Relaxed structures from a DFT study of these cases:
- an antiparallel bilayer of HfS2 in AbC AcB stacking; sites lettered from the bottom, anions in capitals
- an antiparallel bilayer of HfS2 midway between AbC AcB and AbC BaC stacking; sites lettered from the bottom, anions in capitals
- an antiparallel bilayer of HfS2 in AbC CbA stacking; sites lettered from the bottom, anions in capitals
- an antiparallel bilayer of HfS2 sliding from AbC AcB to AbC BaC stacking; sites lettered from the bottom, anions in capitals
- an antiparallel bilayer of HfS2 with its upper layer shifted 1/6 of the cell's long diagonal from AbC CbA stacking; sites lettered from the bottom, anions in capitals
- an antiparallel bilayer of HfS2 with its upper layer shifted 5/12 of the cell's long diagonal from AbC CbA stacking; sites lettered from the bottom, anions in capitals

They can include metastable forms, forms that only their symmetry keeps from distorting, and reference structures, such as a clean host or a free molecule. Many lattices were held, and may come from another functional.

A free-standing sheet (2 Hf and 4 S atoms), relaxed in r2SCAN+rVV10:
6
Lattice="3.1411 -1.8135 0 3.1411 1.8135 0 0 0 23" pbc="T T F"
S 0 0 6.829
Hf 2.094 0 8.267
S 4.188 0 9.704
S 4.188 0 13.296
Hf 2.094 0 14.733
S 0 0 16.171

A free-standing sheet (2 Hf and 4 S atoms), relaxed in r2SCAN+rVV10 with the layers' lateral shift held:
6
Lattice="3.1411 -1.8135 0 3.1411 1.8135 0 0 0 23" pbc="T T F"
S 0.001 0 6.94
Hf 2.096 0 8.379
S 4.185 0 9.816
S 5.238 0 13.184
Hf 3.139 0 14.621
S 1.046 0 16.06

A free-standing sheet (2 Hf and 4 S atoms), relaxed in r2SCAN+rVV10 with the layers' lateral shift held:
6
Lattice="3.1411 -1.8135 0 3.1411 1.8135 0 0 0 23" pbc="T T F"
S 6.282 0 7.053
Hf 2.094 0 8.492
S 4.189 0 9.93
S 0.522 0 13.07
Hf 4.713 0 14.509
S 2.618 0 15.947

A free-standing sheet (2 Hf and 4 S atoms), relaxed in rev-vdW-DF2:
6
Lattice="3.1325 -1.8085 0 3.1325 1.8085 0 0 0 24" pbc="T T F"
S 0 0 7.346
Hf 2.088 0 8.801
S 4.177 0 10.254
S 4.177 0 13.746
Hf 2.088 0 15.199
S 0 0 16.654

A free-standing sheet (2 Hf and 4 S atoms), relaxed in rev-vdW-DF2 with the layers' lateral shift held:
6
Lattice="3.1325 -1.8085 0 3.1325 1.8085 0 0 0 24" pbc="T T F"
S 0 0 7.446
Hf 2.091 0 8.9
S 4.174 0 10.355
S 5.224 0 13.645
Hf 3.129 0 15.1
S 1.044 0 16.554

A free-standing sheet (2 Hf and 4 S atoms), relaxed in rev-vdW-DF2 with the layers' lateral shift held:
6
Lattice="3.1325 -1.8085 0 3.1325 1.8085 0 0 0 24" pbc="T T F"
S -0.001 0 7.558
Hf 2.088 0 9.012
S 4.177 0 10.467
S 0.521 0 13.533
Hf 4.7 0 14.988
S 2.61 0 16.442

A free-standing sheet (2 Hf and 4 S atoms), relaxed in optB86b-vdW:
6
Lattice="3.1285 -1.8062 0 3.1285 1.8062 0 0 0 24" pbc="T T F"
S 0 0 7.343
Hf 2.086 0 8.799
S 4.171 0 10.255
S 4.171 0 13.745
Hf 2.086 0 15.201
S 0 0 16.657

A free-standing sheet (2 Hf and 4 S atoms), relaxed in optB86b-vdW with the layers' lateral shift held:
6
Lattice="3.1285 -1.8062 0 3.1285 1.8062 0 0 0 24" pbc="T T F"
S 0.001 0 7.44
Hf 2.088 0 8.897
S 4.168 0 10.353
S 5.218 0 13.647
Hf 3.125 0 15.103
S 1.042 0 16.56

A free-standing sheet (2 Hf and 4 S atoms), relaxed in optB86b-vdW:
6
Lattice="3.1285 -1.8062 0 3.1285 1.8062 0 0 0 24" pbc="T T F"
S 0 0 7.573
Hf 2.086 0 9.029
S 4.171 0 10.486
S 0 0 13.514
Hf 4.171 0 14.971
S 2.086 0 16.427

A free-standing sheet (2 Hf and 4 S atoms), relaxed in optB86b-vdW with the layers' lateral shift held:
6
Lattice="3.1285 -1.8062 0 3.1285 1.8062 0 0 0 24" pbc="T T F"
S 6.256 0 7.551
Hf 2.085 0 9.007
S 4.172 0 10.464
S 0.52 0 13.536
Hf 4.694 0 14.993
S 2.607 0 16.449

A free-standing sheet (2 Hf and 4 S atoms), relaxed in optB86b-vdW with the layers' lateral shift held:
6
Lattice="3.1285 -1.8062 0 3.1285 1.8062 0 0 0 24" pbc="T T F"
S 0 0 7.531
Hf 2.086 0 8.987
S 4.171 0 10.444
S 1.043 0 13.556
Hf 5.215 0 15.013
S 3.128 0 16.469

A free-standing sheet (2 Hf and 4 S atoms), relaxed in LDA:
6
Lattice="3.0868 -1.7822 0 3.0868 1.7822 0 0 0 23" pbc="T T F"
S 0 0 6.93
Hf 2.058 0 8.373
S 4.116 0 9.817
S 4.116 0 13.183
Hf 2.058 0 14.627
S 0 0 16.07

A free-standing sheet (2 Hf and 4 S atoms), relaxed in LDA with the layers' lateral shift held:
6
Lattice="3.0868 -1.7822 0 3.0868 1.7822 0 0 0 23" pbc="T T F"
S 0 0 7.03
Hf 2.06 0 8.473
S 4.114 0 9.917
S 5.147 0 13.083
Hf 3.085 0 14.527
S 1.029 0 15.97

A free-standing sheet (2 Hf and 4 S atoms), relaxed in LDA with the layers' lateral shift held:
6
Lattice="3.0868 -1.7822 0 3.0868 1.7822 0 0 0 23" pbc="T T F"
S 0 0 7.143
Hf 2.058 0 8.586
S 4.116 0 10.032
S 0.513 0 12.969
Hf 4.632 0 14.414
S 2.572 0 15.857

A free-standing sheet (2 Hf and 4 S atoms), relaxed in r2SCAN+rVV10 with the layers' lateral shift held:
6
Lattice="3.1411 -1.8135 0 3.1411 1.8135 0 0 0 23" pbc="T T F"
S 3.141 1.812 6.999
Hf 2.094 -0.001 8.437
S 4.188 0.003 9.875
S 1.047 0.45 13.125
Hf 5.236 0.455 14.563
S 3.141 0.455 16.001
